Relaxed crystal structures

Hg3Te2IBr (C2/m), relaxed in r2SCAN+rVV10:
{"group": "C2/m", "cell": {"a": 18.485, "b": 9.468, "c": 10.606, "beta": 90.1}, "sites": [["Hg", "4e", 0.25, 0.25, 0], ["Hg", "4g", 0, 0.2264, 0], ["Hg", "4i", 0.227, 0, 0.2905], ["Hg", "4i", 0.4783, 0, 0.7241], ["Hg", "8j", 0.1247, 0.2097, 0.7081], ["Te", "8j", 0.0203, 0.2156, 0.2525], ["Te", "8j", 0.2305, 0.2812, 0.2513], ["I", "4i", 0.3768, 0, 0.4721], ["I", "4i", 0.3803, 0, 0.0323], ["Br", "4i", 0.1246, 0, 0.5056], ["Br", "4i", 0.1309, 0, 0.9786]]}

Zn3Te2I2 (I-42d), relaxed in r2SCAN+rVV10:
{"group": "I-42d", "cell": {"a": 12.09, "c": 24.173}, "sites": [["Zn", "16e", 0.123, 0.1279, 0.5632], ["Zn", "16e", 0.1248, 0.128, 0.3128], ["Zn", "16e", 0.1227, 0.1208, 0.8107], ["Te", "8c", 0, 0, 0.3743], ["Te", "16e", 0.2508, 0.0032, 0.5004], ["Te", "8d", 0.7568, 0.25, 0.125], ["I", "8d", 0.247, 0.25, 0.125], ["I", "8c", 0, 0, 0.1231], ["I", "16e", 0.2444, -0.0014, -0.0004]]}

Be3Te2I2 (I-42d), relaxed in r2SCAN+rVV10:
{"group": "I-42d", "cell": {"a": 11.331, "c": 22.552}, "sites": [["Be", "16e", 0.1214, 0.1273, 0.5631], ["Be", "16e", 0.1249, 0.1254, 0.3126], ["Be", "16e", 0.1209, 0.1222, 0.8106], ["Te", "8c", 0, 0, 0.375], ["Te", "16e", 0.249, 0.0038, 0.5004], ["Te", "8d", 0.7558, 0.25, 0.125], ["I", "8d", 0.256, 0.25, 0.125], ["I", "8c", 0, 0, 0.1257], ["I", "16e", 0.2524, -0.001, -0.0001]]}

Be3Te2I2 (P-4m2), relaxed in r2SCAN+rVV10:
{"group": "P-4m2", "cell": {"a": 7.98, "c": 11.367}, "sites": [["Be", "4k", 0.2563, 0.5, 0.123], ["Be", "4j", 0.2489, 0, 0.6242], ["Be", "4k", 0.2473, 0.5, 0.623], ["Te", "2g", 0, 0.5, 0.2456], ["Te", "2f", 0.5, 0.5, 0.2519], ["Te", "4i", 0.2502, 0.2502, 0.5], ["I", "4h", 0.2521, 0.2521, 0], ["I", "2e", 0, 0, 0.2527], ["I", "2g", 0, 0.5, 0.7458]]}

Mg3Te2I2 (P-4m2), relaxed in r2SCAN+rVV10:
{"group": "P-4m2", "cell": {"a": 8.999, "c": 12.653}, "sites": [["Mg", "4k", 0.2514, 0.5, 0.1175], ["Mg", "4j", 0.2445, 0, 0.6304], ["Mg", "4k", 0.2443, 0.5, 0.6276], ["Te", "2g", 0, 0.5, 0.2443], ["Te", "2f", 0.5, 0.5, 0.247], ["Te", "4i", 0.2483, 0.2483, 0.5], ["I", "4h", 0.2437, 0.2437, 0], ["I", "2e", 0, 0, 0.2389], ["I", "2g", 0, 0.5, 0.7582]]}

Be3Te2Br2 (I-42d), relaxed in r2SCAN+rVV10:
{"group": "I-42d", "cell": {"a": 10.978, "c": 21.971}, "sites": [["Be", "16e", 0.1233, 0.1343, 0.5658], ["Be", "16e", 0.1198, 0.1366, 0.31], ["Be", "16e", 0.1205, 0.1068, 0.8095], ["Te", "8c", 0, 0, 0.3729], ["Te", "16e", 0.2533, 0.0065, 0.5015], ["Te", "8d", 0.7678, 0.25, 0.125], ["Br", "8d", 0.2626, 0.25, 0.125], ["Br", "8c", 0, 0, 0.1309], ["Br", "16e", 0.2557, -0.002, -0.0013]]}

Be3Te2Cl2 (I-42d), relaxed in r2SCAN+rVV10:
{"group": "I-42d", "cell": {"a": 10.816, "c": 21.66}, "sites": [["Be", "16e", 0.1231, 0.139, 0.5678], ["Be", "16e", 0.1167, 0.1428, 0.3081], ["Be", "16e", 0.119, 0.098, 0.8081], ["Te", "8c", 0, 0, 0.3716], ["Te", "16e", 0.2542, 0.0091, 0.5022], ["Te", "8d", 0.776, 0.25, 0.125], ["Cl", "8d", 0.2736, 0.25, 0.125], ["Cl", "8c", 0, 0, 0.1376], ["Cl", "16e", 0.2646, -0.0026, -0.0017]]}

Be3Te2IBr (I-42d), relaxed in r2SCAN:
{"group": "I-42d", "cell": {"a": 11.28, "c": 22.197}, "sites": [["Be", "16e", 0.122, 0.1277, 0.5635], ["Be", "16e", 0.1207, 0.1294, 0.3108], ["Be", "16e", 0.1229, 0.115, 0.8087], ["Te", "8c", 0, 0, 0.3743], ["Te", "16e", 0.2509, 0.0038, 0.5004], ["Te", "8d", 0.7614, 0.25, 0.125], ["I", "8d", 0.2526, 0.25, 0.125], ["I", "8c", 0, 0, 0.1238], ["Br", "16e", 0.2668, -0.0015, 0.0001]]}

Be6Te4I3Br (I-42d), relaxed in r2SCAN+rVV10:
{"group": "I-42d", "cell": {"a": 11.279, "c": 22.337}, "sites": [["Be", "16e", 0.1202, 0.1326, 0.5652], ["Be", "16e", 0.1242, 0.127, 0.3118], ["Be", "16e", 0.1203, 0.1222, 0.8112], ["Te", "8c", 0, 0, 0.3741], ["Te", "16e", 0.2491, 0.0069, 0.5017], ["Te", "8d", 0.7555, 0.25, 0.125], ["Br", "8d", 0.2739, 0.25, 0.125], ["I", "8c", 0, 0, 0.1245], ["I", "16e", 0.2508, 0.0007, -0.0005]]}

Be3Te2I2 (P-4m2), relaxed in r2SCAN+rVV10:
{"group": "P-4m2", "cell": {"a": 3.962, "c": 11.753}, "sites": [["Be", "1a", 0, 0, 0], ["Be", "2f", 0.5, 0.5, 0.2404], ["Te", "2g", 0, 0.5, 0.1205], ["I", "2g", 0, 0.5, 0.6365]]}

Be3Te2I2 (P-4m2), relaxed in r2SCAN+rVV10:
{"group": "P-4m2", "cell": {"a": 3.959, "c": 23.537}, "sites": [["Be", "1a", 0, 0, 0], ["Be", "2f", 0.5, 0.5, 0.1204], ["Be", "2e", 0, 0, 0.2405], ["Be", "1d", 0, 0, 0.5], ["Te", "2g", 0, 0.5, 0.0602], ["Te", "2g", 0, 0.5, 0.8194], ["I", "2g", 0, 0.5, 0.302], ["I", "2g", 0, 0.5, 0.5613]]}
